Relaxed point defects in NSrF2KCa (P3m1)

Each is one defect in a periodic cell, named by the atoms that it adds and removes. Nearby atoms may have rearranged, and its site needn't be the most stable one. Unless it was free, the lattice is the bulk crystal's, which may come from another functional.

Sr in place of one N atom (Ca9F18K9N8Sr10, charge +2, atomic moments summing to 0.5 μB), loosely relaxed in r2SCAN:
54
Lattice="-10.9711 0 0 -5.4855 -9.5012 0 -5.4855 3.1671 9.0838" pbc="T T T"
N -14.625 -6.361 0.046
N -7.317 -6.363 0.042
N -5.485 -3.164 0.04
N -12.801 -3.183 0.106
N -9.14 -3.182 0.105
N -10.971 -6.313 0.224
N -7.302 0.021 0.16
N -3.665 0.023 0.159
Sr -5.485 -7.364 1.4
Sr -7.287 -4.213 1.464
Sr -3.685 -4.211 1.465
Sr -9.089 -1.103 1.51
Sr -5.486 -1.096 1.528
Sr -1.883 -1.104 1.507
Sr -12.826 -7.406 1.584
Sr -9.116 -7.405 1.582
Sr -10.972 -4.198 1.594
F -5.487 -5.275 3.009
F -5.488 0.91 3.043
F -13.005 -5.169 3.135
F -8.944 -5.175 3.134
F -14.615 -2.084 3.136
F -7.333 -2.09 3.138
F -12.751 1.048 3.132
F -9.193 1.047 3.136
F -10.971 -2.072 3.165
K -10.977 -6.283 3.987
K -18.116 -6.29 4.69
K -14.795 -6.29 4.693
K -16.459 -3.188 4.693
K -12.87 -3.094 4.796
K -9.08 -3.104 4.8
K -14.628 0.025 4.828
K -10.97 0.027 4.813
K -7.311 0.022 4.831
F -10.983 -4.443 5.905
F -19.69 -7.075 6.432
F -13.204 -7.082 6.421
F -18.158 -4.189 6.43
F -14.759 -4.191 6.431
F -12.776 -1.036 6.429
F -9.161 -1.044 6.43
F -16.457 -1.375 6.476
F -10.965 2.145 6.465
Sr -10.962 -6.575 6.837
Ca -19.651 -5.105 7.938
Ca -13.255 -5.108 7.931
Ca -10.97 -2.028 7.911
Ca -12.756 1.072 7.933
Ca -9.184 1.076 7.935
Ca -16.453 -5.285 8.034
Ca -18.297 -2.155 7.99
Ca -14.618 -2.157 7.99
Ca -16.457 0.385 7.951

Sr in place of one N atom (Ca9F18K9N8Sr10, charge +4, atomic moments summing to 0.3 μB), loosely relaxed in r2SCAN:
54
Lattice="-10.9711 0 0 -5.4855 -9.5012 0 -5.4855 3.1671 9.0838" pbc="T T T"
N -11.071 -6.398 0.011
N -7.338 -6.426 0.067
N -5.538 -3.202 0.079
N -12.817 -3.097 0.074
N -9.232 -3.143 0.066
N -3.601 -0.05 0.074
Sr -9.209 -7.416 1.5
Sr -11.031 -4.271 1.498
Sr -7.381 -4.264 1.5
Sr -3.728 -4.244 1.481
Sr -5.538 -1.11 1.479
Sr -5.565 -7.279 1.581
Sr -9.087 -1.183 1.584
Sr -1.926 -1.114 1.557
Sr -12.878 -7.437 1.764
F -16.477 -5.336 3.116
F -12.89 -5.312 3.128
F -9.225 -5.324 3.107
F -14.663 -2.132 3.061
F -11.03 -2.092 3.08
F -7.373 -2.101 3.119
F -12.809 0.99 3.075
F -9.239 0.999 3.122
F -5.559 0.992 3.126
K -18.358 -6.486 4.736
K -11.041 -6.379 4.695
K -16.477 -3.183 4.731
K -12.889 -3.175 4.743
K -9.306 -3.161 4.742
K -14.677 -0.079 4.744
K -14.655 -6.391 4.771
K -11.041 -0.042 4.807
K -7.374 -0.002 4.771
F -7.438 -4.303 5.982
F -14.672 -4.336 6.417
F -11.205 -4.336 6.357
F -12.88 -1.108 6.425
F -16.572 -1.045 6.421
F -9.155 -0.991 6.41
F -14.834 1.958 6.36
F -10.918 2.063 6.41
F -7.268 2.123 6.441
Sr -9.65 -5.577 7.827
Ca -13.015 -5.189 7.83
Ca -16.489 0.818 7.834
Ca -16.151 -5.608 7.851
Ca -14.694 -2.151 7.938
Ca -11.071 -2.108 7.908
Ca -7.447 -1.687 7.855
Ca -12.841 0.963 7.91
Ca -9.181 1.033 7.921
Ca -18.307 -4.235 8.158
N -18.401 -6.327 9.075
N -9.193 -3.271 9.07

Sr in place of one N atom (Ca9F18K9N8Sr10, charge -2, atomic moments summing to 0.5 μB), loosely relaxed in r2SCAN:
54
Lattice="-10.9711 0 0 -5.4855 -9.5012 0 -5.4855 3.1671 9.0838" pbc="T T T"
N -12.75 -9.483 0.017
N -9.191 -9.482 0.018
N -14.601 -6.308 0.018
N -7.339 -6.312 0.015
N -12.792 -3.207 0.022
N -9.145 -3.207 0.023
N -5.484 -3.171 0.01
N -10.972 -6.327 0.079
Sr -7.298 -4.22 1.408
Sr -3.673 -4.217 1.407
Sr -5.485 -1.082 1.407
Sr -12.828 -7.418 1.504
Sr -9.111 -7.416 1.503
Sr -10.968 -4.189 1.507
Sr -5.484 -7.227 1.594
Sr -8.99 -1.133 1.553
Sr -1.977 -1.136 1.551
F -12.835 -5.266 3.111
F -9.108 -5.262 3.11
F -16.459 -5.188 3.119
F -14.705 -2.164 3.099
F -7.239 -2.151 3.105
F -5.488 1.013 3.113
F -10.972 -2.284 3.255
F -12.941 1.139 3.266
F -8.997 1.133 3.264
K -18.24 -6.28 4.733
K -14.683 -6.277 4.723
K -16.457 -3.166 4.736
K -12.879 -3.155 4.72
K -9.063 -3.15 4.719
K -14.65 -0.1 4.708
K -7.289 -0.087 4.718
K -10.97 -0.01 4.704
K -10.972 -6.338 4.861
F -10.969 -3.795 6.175
F -14.286 1.867 6.161
F -7.665 1.893 6.16
F -10.97 2.139 6.347
F -18.197 -4.178 6.369
F -14.715 -4.183 6.365
F -16.455 -1.148 6.365
F -12.837 -1.082 6.353
F -9.101 -1.075 6.35
Ca -19.799 -5.107 7.82
Ca -13.112 -5.117 7.816
Ca -16.45 0.714 7.802
Ca -16.455 -5.253 7.938
Ca -18.266 -2.119 7.936
Ca -14.642 -2.121 7.94
Ca -10.972 -2.142 7.865
Ca -12.829 1.072 7.86
Ca -9.111 1.075 7.86
Sr -10.968 -6.307 9.037

Ca in place of one F atom (Ca10F17K9N9Sr9, charge +1), loosely relaxed in r2SCAN:
54
Lattice="-10.9711 0 0 -5.4855 -9.5012 0 -5.4855 3.1671 9.0838" pbc="T T T"
N -14.629 -6.339 0.011
N -10.974 -6.283 0.04
N -7.308 -6.338 0.008
N -12.749 -3.193 0.045
N -9.196 -3.19 0.044
N -10.968 0.003 0.018
Sr -12.811 -7.392 1.407
Sr -9.133 -7.385 1.401
Sr -5.484 -7.391 1.447
Sr -7.31 -4.231 1.398
Sr -3.664 -4.234 1.403
Sr -9.142 -1.046 1.406
Sr -1.826 -1.045 1.402
Sr -10.97 -4.232 1.467
Sr -5.492 -1.055 1.594
F -5.489 -5.181 3.009
F -10.971 -2.142 3.049
F -9.063 1.013 3.009
F -1.917 1.012 3.006
F -12.777 -5.264 3.053
F -9.167 -5.266 3.055
F -14.647 -2.103 3.065
F -7.298 -2.104 3.068
F -5.487 1.037 3.065
K -18.354 -6.292 4.675
K -14.563 -6.289 4.67
K -10.973 -6.34 4.699
K -16.457 -3.157 4.694
K -12.802 -3.165 4.698
K -9.142 -3.166 4.7
K -10.976 -0.083 4.672
K -14.635 -0.003 4.696
K -7.309 -0.004 4.694
F -10.974 -4.226 6.312
F -16.456 -1.06 6.329
F -18.269 -4.04 6.354
F -14.64 -4.043 6.355
F -12.961 -1.138 6.356
F -8.98 -1.139 6.357
F -14.78 2.01 6.356
F -7.163 2.007 6.356
Ca -16.455 -4.818 7.746
Ca -13.201 0.821 7.752
Ca -8.742 0.819 7.751
Ca -20.135 -5.272 7.865
Ca -12.779 -5.276 7.868
Ca -18.284 -2.11 7.889
Ca -14.63 -2.111 7.894
Ca -10.966 -2.138 7.866
Ca -16.46 1.052 7.886
Ca -10.973 2.11 7.954
N -18.229 -6.365 8.988
N -10.968 0.065 8.989
N -9.203 3.133 8.993

Ca in place of one F atom (Ca10F17K9N9Sr9, charge +3), loosely relaxed in r2SCAN:
54
Lattice="-10.9711 0 0 -5.4855 -9.5012 0 -5.4855 3.1671 9.0838" pbc="T T T"
N -14.618 -6.335 0.002
N -10.964 -0.007 0.012
N -10.972 -6.265 0.099
N -12.738 -3.209 0.105
N -9.205 -3.201 0.101
Sr -12.822 -7.391 1.422
Sr -9.121 -7.38 1.423
Sr -5.488 -7.379 1.43
Sr -7.305 -4.252 1.417
Sr -3.673 -4.246 1.418
Sr -9.147 -1.034 1.425
Sr -1.823 -1.037 1.412
Sr -10.969 -4.225 1.541
Sr -5.488 -1.054 1.519
F -7.284 -2.102 3.015
F -3.686 -2.099 3.013
F -5.488 1.027 3.015
F -16.458 -5.267 3.127
F -12.846 -5.301 3.085
F -9.104 -5.293 3.094
F -10.972 -2.063 3.082
F -12.811 1.048 3.119
F -9.138 1.055 3.122
K -10.975 -6.363 4.709
K -18.371 -6.291 4.707
K -14.545 -6.289 4.708
K -12.827 -3.152 4.709
K -16.454 -3.098 4.67
K -9.118 -3.148 4.714
K -10.972 -0.096 4.705
K -14.69 -0.038 4.668
K -7.255 -0.04 4.664
F -10.973 -4.223 6.303
F -18.206 -4.112 6.312
F -14.703 -4.113 6.317
F -12.934 -1.048 6.315
F -9.006 -1.042 6.317
F -14.7 1.984 6.317
F -7.247 1.976 6.313
F -16.456 -1.061 6.384
Ca -20.146 -5.259 7.838
Ca -12.762 -5.267 7.842
Ca -16.459 -4.765 7.812
Ca -10.968 -2.149 7.848
Ca -13.253 0.799 7.811
Ca -8.689 0.799 7.818
Ca -10.971 2.108 7.804
Ca -18.271 -2.106 7.898
Ca -14.645 -2.103 7.901
Ca -16.462 1.044 7.899
N -18.19 -6.392 8.859
N -14.727 -6.387 8.863
N -10.973 0.115 8.868
N -12.807 -3.17 9.08

Ca in place of one F atom (Ca10F17K9N9Sr9, charge -1, atomic moments summing to 1.1 μB), loosely relaxed in r2SCAN:
54
Lattice="-10.9711 0 0 -5.4855 -9.5012 0 -5.4855 3.1671 9.0838" pbc="T T T"
N -10.956 0.01 0.146
N -14.622 -6.361 0.162
N -7.362 0.032 0.233
Sr -12.577 -7.214 1.344
Sr -10.979 -4.215 1.343
Sr -9.141 -7.394 1.359
Sr -5.677 -7.287 1.383
Sr -7.307 -4.219 1.363
Sr -9.186 -1.311 1.356
Sr -3.652 -4.196 1.456
Sr -5.478 -1.069 1.478
Sr -1.857 -1.059 1.453
Ca -8.981 1.004 2.884
F -9.169 -5.273 3.016
F -12.706 -5.01 3.033
F -11.119 -2.279 3.028
F -2.057 1.03 3.05
F -5.558 -5.097 3.063
F -7.11 -2.344 3.073
F -5.233 1.002 3.052
F -14.625 -2.118 3.173
K -18.304 -6.334 4.638
K -11.012 -6.35 4.633
K -9.134 -3.148 4.625
K -16.438 -3.193 4.818
K -12.776 -3.159 4.789
K -14.621 0.004 4.799
K -14.659 -6.158 4.939
K -11.128 -0.098 4.962
K -7.196 -0.071 4.964
F -10.931 -4.241 6.343
F -18.332 -4.256 6.358
F -14.587 -4.115 6.413
F -16.366 -1.108 6.394
F -12.909 -1.127 6.415
F -14.632 2.153 6.357
F -16.758 -7.216 6.491
F -9.137 -1.367 6.483
F -7.076 2.254 6.492
Ca -14.613 -2.113 7.826
Ca -16.477 -5.302 7.887
Ca -12.778 -5.296 7.874
Ca -18.314 -2.106 7.856
Ca -10.936 -2.129 7.881
Ca -16.472 1.09 7.854
Ca -12.797 1.087 7.899
Ca -9.148 1.063 7.86
Ca -20.117 -5.275 8.022
N -14.639 -6.328 9.043
N -12.811 -3.159 9.04
N -16.422 -3.145 8.995
N -14.628 -0.033 9.016
N -10.975 -0.004 9.038
N -7.31 0.002 9.031

Ca in place of one F atom (Ca10F17K9N9Sr9, charge +2, atomic moments summing to 0.4 μB), loosely relaxed in r2SCAN:
54
Lattice="-10.9711 0 0 -5.4855 -9.5012 0 -5.4855 3.1671 9.0838" pbc="T T T"
N -14.625 -6.337 0.005
N -7.312 -6.339 0.005
N -10.97 0.002 0.011
N -10.974 -6.272 0.065
N -12.742 -3.201 0.068
N -9.203 -3.198 0.066
Sr -12.817 -7.397 1.411
Sr -9.129 -7.39 1.407
Sr -5.482 -7.387 1.441
Sr -7.302 -4.236 1.401
Sr -3.673 -4.239 1.406
Sr -9.141 -1.037 1.406
Sr -1.827 -1.038 1.405
Sr -10.971 -4.229 1.503
Sr -5.49 -1.055 1.554
F -7.292 -2.1 3.045
F -3.683 -2.1 3.043
F -5.488 1.028 3.047
F -12.819 -5.288 3.078
F -9.127 -5.284 3.08
F -5.489 -5.22 3.067
F -10.97 -2.093 3.073
F -9.098 1.03 3.065
F -1.882 1.029 3.064
K -10.973 -6.352 4.702
K -18.343 -6.302 4.695
K -14.574 -6.301 4.694
K -12.812 -3.16 4.701
K -9.13 -3.158 4.705
K -16.457 -3.129 4.679
K -10.974 -0.067 4.694
K -14.659 -0.021 4.68
K -7.286 -0.021 4.678
F -10.972 -4.226 6.303
F -18.234 -4.086 6.327
F -14.675 -4.084 6.328
F -16.456 -1.059 6.346
F -12.94 -1.089 6.331
F -9.001 -1.085 6.331
F -14.725 2 6.329
F -7.217 1.995 6.329
Ca -16.455 -4.793 7.781
Ca -13.219 0.81 7.786
Ca -8.723 0.811 7.786
Ca -20.143 -5.265 7.852
Ca -12.771 -5.269 7.853
Ca -18.282 -2.109 7.89
Ca -14.632 -2.111 7.897
Ca -10.968 -2.145 7.856
Ca -16.46 1.052 7.891
Ca -10.972 2.114 7.91
N -18.22 -6.37 8.936
N -14.695 -6.372 8.94
N -10.969 0.079 8.939

Ca in place of one N atom (Ca10F18K9N8Sr9, charge +1), relaxed in r2SCAN:
54
Lattice="-10.9711 0 0 -5.4855 -9.5012 0 -5.4855 3.1671 9.0838" pbc="T T T"
N -10.969 -6.409 0.078
N -12.776 -3.217 0.137
N -9.164 -3.219 0.136
N -5.485 -3.115 0.227
N -7.287 -0.085 0.15
N -3.684 -0.087 0.151
Sr -12.827 -7.442 1.46
Sr -9.112 -7.448 1.458
Sr -14.622 -4.292 1.486
Sr -7.32 -4.29 1.49
Sr -16.459 -7.357 1.559
Sr -10.97 -4.321 1.552
Sr -12.863 -1.171 1.57
Sr -9.076 -1.176 1.571
Sr -5.485 -1.092 1.59
F -12.949 -5.432 3.036
F -8.997 -5.434 3.033
F -10.972 -2.135 3.017
F -16.459 -5.34 3.11
F -14.668 -2.179 3.139
F -7.271 -2.173 3.136
F -12.745 0.989 3.107
F -9.196 0.99 3.109
F -5.484 0.953 3.069
K -10.97 -6.593 4.726
K -12.925 -3.321 4.687
K -9.014 -3.32 4.681
K -18.227 -6.459 4.761
K -14.691 -6.455 4.759
K -16.457 -3.221 4.778
K -10.967 -0.193 4.818
K -14.603 -0.047 4.759
K -7.334 -0.043 4.762
F -10.97 -2.608 5.916
F -18.099 -4.397 6.408
F -14.814 -4.395 6.409
F -16.452 -1.083 6.402
F -12.929 -0.865 6.543
F -9.005 -0.866 6.547
F -14.352 1.915 6.453
F -7.598 1.921 6.451
F -10.971 1.996 6.471
Ca -10.971 -4.095 7.616
Ca -19.65 -5.553 7.767
Ca -13.261 -5.552 7.768
Ca -14.635 -2.15 7.93
Ca -18.279 -2.148 7.936
Ca -10.971 -1.567 7.868
Ca -16.453 0.829 7.926
Ca -16.457 -5.34 7.969
Ca -12.804 1.022 7.995
Ca -9.135 1.02 7.995
N -12.699 -3.298 8.953
N -9.243 -3.305 8.955

Ca in place of one N atom (Ca10F18K9N8Sr9, charge +3), relaxed in r2SCAN:
54
Lattice="-10.9711 0 0 -5.4855 -9.5012 0 -5.4855 3.1671 9.0838" pbc="T T T"
N -7.372 -6.407 0.074
N -9.231 -3.182 0.071
N -5.54 -3.201 0.073
N -12.832 -3.124 0.084
N -3.632 -0.056 0.086
Sr -9.225 -7.419 1.49
Sr -11.034 -4.284 1.49
Sr -7.376 -4.261 1.502
Sr -3.724 -4.253 1.461
Sr -9.109 -1.171 1.55
Sr -5.539 -1.104 1.467
Sr -1.919 -1.109 1.547
Sr -5.573 -7.311 1.551
Sr -12.881 -7.443 1.72
F -16.482 -5.319 3.124
F -12.889 -5.328 3.124
F -9.255 -5.343 3.119
F -14.646 -2.123 3.092
F -11.035 -2.147 3.113
F -7.359 -2.11 3.128
F -12.858 1.018 3.11
F -9.214 1.014 3.138
F -5.567 1.005 3.128
K -11.07 -6.391 4.746
K -16.401 -3.139 4.706
K -18.377 -6.449 4.759
K -14.686 -6.387 4.755
K -12.849 -3.211 4.765
K -9.284 -3.188 4.756
K -14.683 -0.023 4.77
K -11.039 -0.043 4.786
K -7.38 -0.023 4.755
F -7.311 -4.222 5.909
F -11.113 -4.39 6.432
F -14.633 -4.344 6.397
F -12.883 -1.117 6.398
F -16.555 -1.005 6.401
F -9.156 -1.013 6.398
F -14.848 2.074 6.432
F -10.943 2.065 6.403
F -7.387 2.065 6.394
Ca -16.127 -5.562 7.832
Ca -7.385 -1.691 7.83
Ca -9.654 -5.571 7.917
Ca -12.961 -5.236 7.877
Ca -14.679 -2.143 7.935
Ca -11.061 -2.138 7.922
Ca -16.494 0.895 7.878
Ca -12.86 0.987 7.921
Ca -9.188 1.022 7.918
Ca -18.365 -4.269 8.08
N -16.599 -3.254 9.047
N -18.422 -6.324 9.054
N -9.206 -3.305 9.051

Ca in place of one N atom (Ca10F18K9N8Sr9, charge +5), loosely relaxed in r2SCAN:
54
Lattice="-10.9711 0 0 -5.4855 -9.5012 0 -5.4855 3.1671 9.0838" pbc="T T T"
N -14.666 -6.459 0.021
N -7.28 -6.464 0.013
N -12.75 -3.122 0.032
N -9.205 -3.115 0.025
N -7.381 -0.001 0.047
N -3.604 -0.003 0.048
N -10.979 -6.356 0.072
N -5.491 -3.197 0.088
Sr -10.974 -4.227 1.544
Sr -7.324 -4.243 1.455
Sr -3.656 -4.245 1.46
Sr -5.492 -1.071 1.479
Sr -12.801 -7.402 1.557
Sr -9.148 -7.402 1.552
Sr -5.49 -7.235 1.604
Sr -9.002 -1.146 1.59
Sr -1.974 -1.144 1.584
F -16.461 -5.301 3.056
F -12.878 -5.246 3.092
F -9.07 -5.244 3.082
F -14.601 -2.1 3.056
F -7.343 -2.106 3.061
F -10.974 -2.04 3.069
F -12.746 1.017 3.084
F -9.215 1.009 3.086
F -5.494 0.97 3.105
K -10.969 -6.324 4.451
K -16.449 -3.146 4.577
K -14.655 -6.351 4.755
K -18.261 -6.345 4.753
K -12.802 -3.143 4.755
K -9.134 -3.143 4.75
K -14.607 -0.002 4.767
K -10.978 -0.015 4.826
K -7.34 -0.007 4.766
F -18.078 -4.118 6.271
F -14.817 -4.131 6.279
F -16.458 -1.222 6.314
F -10.945 -4.463 6.382
F -12.83 -1.076 6.449
F -9.115 -1.075 6.447
F -10.968 2.125 6.445
F -12.471 -7.134 6.508
F -9.42 -7.135 6.476
Ca -10.93 -6.161 7.734
Ca -19.445 -4.95 7.752
Ca -13.442 -4.983 7.753
Ca -16.468 0.447 7.762
Ca -16.453 -5.299 7.929
Ca -18.27 -2.11 7.916
Ca -14.648 -2.118 7.911
Ca -10.973 -2.112 7.905
Ca -12.763 1.021 7.928
Ca -9.195 1.014 7.933

Ca in place of one N atom (Ca10F18K9N8Sr9, charge +2, atomic moments summing to 0.4 μB), relaxed in r2SCAN:
54
Lattice="-10.9711 0 0 -5.4855 -9.5012 0 -5.4855 3.1671 9.0838" pbc="T T T"
N -10.969 -6.402 0.062
N -12.776 -3.22 0.118
N -9.164 -3.221 0.121
N -7.282 -0.082 0.142
N -3.686 -0.083 0.142
N -5.484 -3.117 0.212
Sr -12.807 -7.439 1.472
Sr -9.135 -7.443 1.472
Sr -14.627 -4.286 1.483
Sr -10.972 -4.315 1.542
Sr -7.313 -4.286 1.484
Sr -16.457 -7.35 1.606
Sr -12.867 -1.177 1.554
Sr -9.074 -1.177 1.555
Sr -5.485 -1.089 1.586
F -10.969 -2.163 3.024
F -12.901 -5.426 3.102
F -9.049 -5.428 3.096
F -16.458 -5.332 3.121
F -14.653 -2.157 3.141
F -7.289 -2.159 3.136
F -12.738 0.974 3.108
F -9.206 0.976 3.112
F -5.485 0.985 3.106
K -10.971 -6.552 4.745
K -12.953 -3.3 4.687
K -8.988 -3.302 4.686
K -18.211 -6.474 4.751
K -14.704 -6.472 4.753
K -16.457 -3.211 4.77
K -10.97 -0.231 4.807
K -14.605 -0.035 4.758
K -7.334 -0.036 4.76
F -10.97 -2.746 5.941
F -18.131 -4.397 6.376
F -14.78 -4.394 6.374
F -16.452 -1.082 6.388
F -14.403 1.972 6.422
F -10.969 1.98 6.449
F -7.537 1.974 6.422
F -12.918 -0.889 6.516
F -9.02 -0.888 6.518
Ca -10.971 -4.12 7.718
Ca -19.63 -5.536 7.783
Ca -13.282 -5.535 7.782
Ca -10.969 -1.57 7.841
Ca -18.277 -2.147 7.926
Ca -14.634 -2.146 7.922
Ca -16.454 0.819 7.908
Ca -16.456 -5.332 7.963
Ca -12.81 1.02 7.977
Ca -9.13 1.021 7.976
N -12.71 -3.315 8.981
N -9.233 -3.317 8.981

Ca in place of one N atom (Ca10F18K9N8Sr9, charge +4, atomic moments summing to 0.3 μB), loosely relaxed in r2SCAN:
54
Lattice="-10.9711 0 0 -5.4855 -9.5012 0 -5.4855 3.1671 9.0838" pbc="T T T"
N -7.35 -6.424 0.062
N -9.235 -3.157 0.062
N -5.538 -3.202 0.075
N -12.816 -3.103 0.076
N -3.607 -0.049 0.077
Sr -9.216 -7.411 1.493
Sr -11.027 -4.278 1.495
Sr -7.378 -4.263 1.5
Sr -3.729 -4.253 1.466
Sr -5.543 -1.109 1.468
Sr -5.579 -7.286 1.581
Sr -9.099 -1.189 1.581
Sr -1.932 -1.119 1.564
Sr -12.891 -7.445 1.73
F -16.479 -5.337 3.108
F -12.899 -5.32 3.115
F -9.239 -5.333 3.105
F -14.635 -2.117 3.072
F -11.031 -2.102 3.089
F -7.374 -2.1 3.108
F -12.818 0.994 3.083
F -9.251 0.991 3.109
F -5.568 0.991 3.116
K -11.061 -6.386 4.715
K -16.427 -3.152 4.705
K -18.382 -6.47 4.754
K -14.672 -6.401 4.759
K -12.843 -3.208 4.768
K -9.3 -3.186 4.758
K -14.681 -0.022 4.771
K -11.04 -0.043 4.815
K -7.386 -0.008 4.758
F -7.359 -4.258 5.928
F -14.638 -4.348 6.408
F -12.894 -1.119 6.411
F -16.563 -1.006 6.412
F -9.15 -1.007 6.412
F -10.936 2.071 6.414
F -7.325 2.096 6.433
F -11.109 -4.444 6.456
F -14.89 2.102 6.46
Ca -16.132 -5.577 7.835
Ca -12.988 -5.208 7.838
Ca -7.404 -1.686 7.836
Ca -16.485 0.854 7.843
Ca -9.618 -5.553 7.919
Ca -14.681 -2.145 7.931
Ca -11.06 -2.129 7.909
Ca -12.852 0.982 7.911
Ca -9.179 1.031 7.915
Ca -18.335 -4.253 8.099
N -18.459 -6.326 9.049
N -9.223 -3.33 9.046
N -16.584 -3.244 9.06

Ca in place of one K atom (Ca10F18K8N9Sr9, charge +1), loosely relaxed in r2SCAN:
54
Lattice="-10.9711 0 0 -5.4855 -9.5012 0 -5.4855 3.1671 9.0838" pbc="T T T"
N -12.787 -9.496 0.012
N -9.148 -9.495 0.008
N -14.618 -6.33 0.006
N -7.32 -6.336 0.01
N -12.794 -3.178 0.011
N -9.145 -3.178 0.012
N -5.481 -3.17 0.008
N -10.97 -0.004 0.026
N -10.965 -6.338 0.094
Sr -12.803 -7.391 1.432
Sr -9.134 -7.396 1.437
Sr -5.481 -7.39 1.411
Sr -10.969 -4.227 1.433
Sr -7.307 -4.225 1.419
Sr -3.661 -4.224 1.422
Sr -9.136 -1.055 1.409
Sr -5.481 -1.064 1.421
Sr -1.833 -1.056 1.408
F -16.457 -5.302 3.119
F -12.788 -5.28 3.128
F -9.152 -5.282 3.128
F -14.605 -2.098 3.119
F -7.332 -2.101 3.115
F -5.486 1.068 3.124
F -10.969 -1.844 3.343
F -12.567 0.923 3.346
F -9.371 0.922 3.344
K -16.455 -3.168 4.69
Ca -10.968 -0.001 4.713
K -18.29 -6.305 4.757
K -14.62 -6.309 4.755
K -10.968 -6.335 4.762
K -12.819 -3.185 4.76
K -9.118 -3.183 4.759
K -14.658 -0.009 4.756
K -7.285 -0.011 4.757
F -12.541 -0.904 6.084
F -9.399 -0.904 6.087
F -10.969 1.812 6.086
F -18.228 -4.193 6.345
F -14.679 -4.2 6.343
F -10.967 -4.217 6.326
F -16.456 -1.121 6.345
F -14.617 2.105 6.328
F -7.317 2.106 6.325
Ca -20.111 -5.284 7.895
Ca -12.795 -5.284 7.887
Ca -16.454 -5.22 7.934
Ca -18.225 -2.147 7.937
Ca -14.677 -2.147 7.935
Ca -10.973 -2.112 7.883
Ca -12.795 1.048 7.889
Ca -16.454 1.054 7.886
Ca -9.144 1.051 7.884

One K vacancy (Ca24F48K23N24Sr24, charge -1), relaxed in r2SCAN:
143
Lattice="5.4855 9.5012 -9.0838 5.4855 9.5012 9.0838 10.9711 -6.3341 -9.0838" pbc="T T T"
N 16.454 3.168 -18.151
F 14.55 4.266 -15.149
K 12.932 3.17 -13.408
K 14.693 6.213 -13.406
K 10.998 6.318 -13.408
F 12.839 -1.031 -11.848
F 11.005 2.132 -11.841
F 12.802 5.274 -11.815
F 14.626 8.401 -11.841
F 18.283 8.398 -11.847
F 14.552 2.071 -11.685
F 16.454 5.355 -11.686
Ca 10.975 -2.121 -10.255
Ca 12.82 1.065 -10.253
Ca 10.983 4.22 -10.255
Ca 14.657 4.204 -10.265
Ca 9.138 7.392 -10.256
Ca 12.808 7.379 -10.255
Ca 16.458 7.366 -10.254
Ca 18.295 10.558 -10.254
N 12.8 -3.162 -9.062
N 7.316 6.333 -9.06
N 9.145 9.5 -9.061
N 20.11 9.499 -9.06
N 10.964 -0.005 -9.046
N 9.141 3.166 -9.047
N 12.794 3.169 -9.019
N 10.97 6.334 -9.044
N 14.623 6.336 -9.02
N 12.8 9.502 -9.048
N 16.457 9.509 -9.046
Sr 7.31 2.109 -7.652
Sr 12.8 11.616 -7.653
Sr 10.974 -4.246 -7.622
Sr 9.145 -1.067 -7.641
Sr 12.794 -1.066 -7.641
Sr 10.968 2.104 -7.641
Sr 14.625 2.109 -7.628
Sr 9.134 5.284 -7.646
Sr 12.802 5.276 -7.639
Sr 16.456 5.281 -7.629
Sr 10.962 8.45 -7.647
Sr 7.294 8.458 -7.624
Sr 14.633 8.451 -7.642
Sr 18.291 8.454 -7.641
Sr 16.467 11.616 -7.642
Sr 20.135 11.621 -7.622
F 5.489 7.304 -6.069
F 7.394 10.605 -6.073
F 9.141 7.392 -5.951
F 7.337 -2.128 -5.928
F 10.966 -2.118 -5.943
F 12.791 1.049 -5.925
F 5.5 1.06 -5.93
F 9.143 1.058 -5.934
F 7.313 4.246 -5.935
F 10.965 4.228 -5.931
F 14.628 4.222 -5.92
F 12.792 7.393 -5.932
F 16.457 7.4 -5.926
F 10.951 10.546 -5.936
F 14.626 10.556 -5.935
F 18.288 10.563 -5.944
F 12.803 13.709 -5.93
F 16.481 13.713 -5.929
K 7.332 -0.021 -4.328
K 10.968 -0.027 -4.322
K 5.492 3.189 -4.333
K 9.127 3.182 -4.335
K 12.792 3.164 -4.33
K 14.627 6.341 -4.33
K 7.246 6.447 -4.333
K 10.941 6.352 -4.326
K 3.726 6.456 -4.329
K 9.009 9.504 -4.336
K 12.778 9.507 -4.335
K 16.479 9.517 -4.323
K 7.244 12.548 -4.327
K 10.956 12.652 -4.333
K 14.654 12.663 -4.329
F 5.492 -1.061 -2.758
F 3.668 2.11 -2.763
F 7.314 2.1 -2.761
F 10.957 2.107 -2.764
F 14.625 2.104 -2.768
F 9.102 5.291 -2.766
F 12.785 5.286 -2.768
F 16.461 5.283 -2.769
F 10.937 8.474 -2.766
F 14.624 8.459 -2.764
F 12.809 11.617 -2.761
F 10.977 14.77 -2.762
F 14.634 14.775 -2.758
F 5.485 5.283 -2.743
F 9.139 11.608 -2.742
F 7.386 8.403 -2.61
Ca 1.829 1.057 -1.176
Ca 5.488 1.058 -1.181
Ca 9.145 1.055 -1.173
Ca 3.662 4.239 -1.18
Ca 7.312 4.241 -1.178
Ca 10.971 4.228 -1.18
Ca 14.63 4.221 -1.176
Ca 5.481 7.425 -1.188
Ca 9.118 7.404 -1.176
Ca 12.795 7.387 -1.18
Ca 7.279 10.542 -1.188
Ca 10.954 10.549 -1.178
Ca 14.629 10.554 -1.172
Ca 9.13 13.711 -1.179
Ca 12.798 13.72 -1.18
Ca 10.97 16.89 -1.175
N 5.497 3.174 0.024
N 9.146 3.171 0.035
N 12.795 3.166 0.022
N 10.964 6.338 0.027
N 14.627 6.338 0.021
N 12.798 9.496 0.035
N 10.969 12.656 0.025
N 3.657 6.328 0.064
N 7.309 6.334 0.063
N 5.486 9.5 0.08
N 9.14 9.505 0.063
N 7.318 12.67 0.063
Sr 3.658 2.113 1.428
Sr 5.485 5.283 1.441
Sr 9.145 5.284 1.438
Sr 12.802 5.277 1.434
Sr 10.967 8.44 1.438
Sr 9.137 11.61 1.44
Sr 10.97 14.78 1.43
Sr 7.314 8.445 1.459
F 3.632 4.201 3.16
F 5.482 7.381 3.166
F 9.159 7.38 3.16
F 7.319 10.564 3.166
F 9.149 13.758 3.159
K 3.645 6.305 4.758
K 7.322 6.323 4.754
K 5.492 9.497 4.758
K 9.156 9.5 4.754
K 7.334 12.694 4.757
F 7.32 8.441 6.32
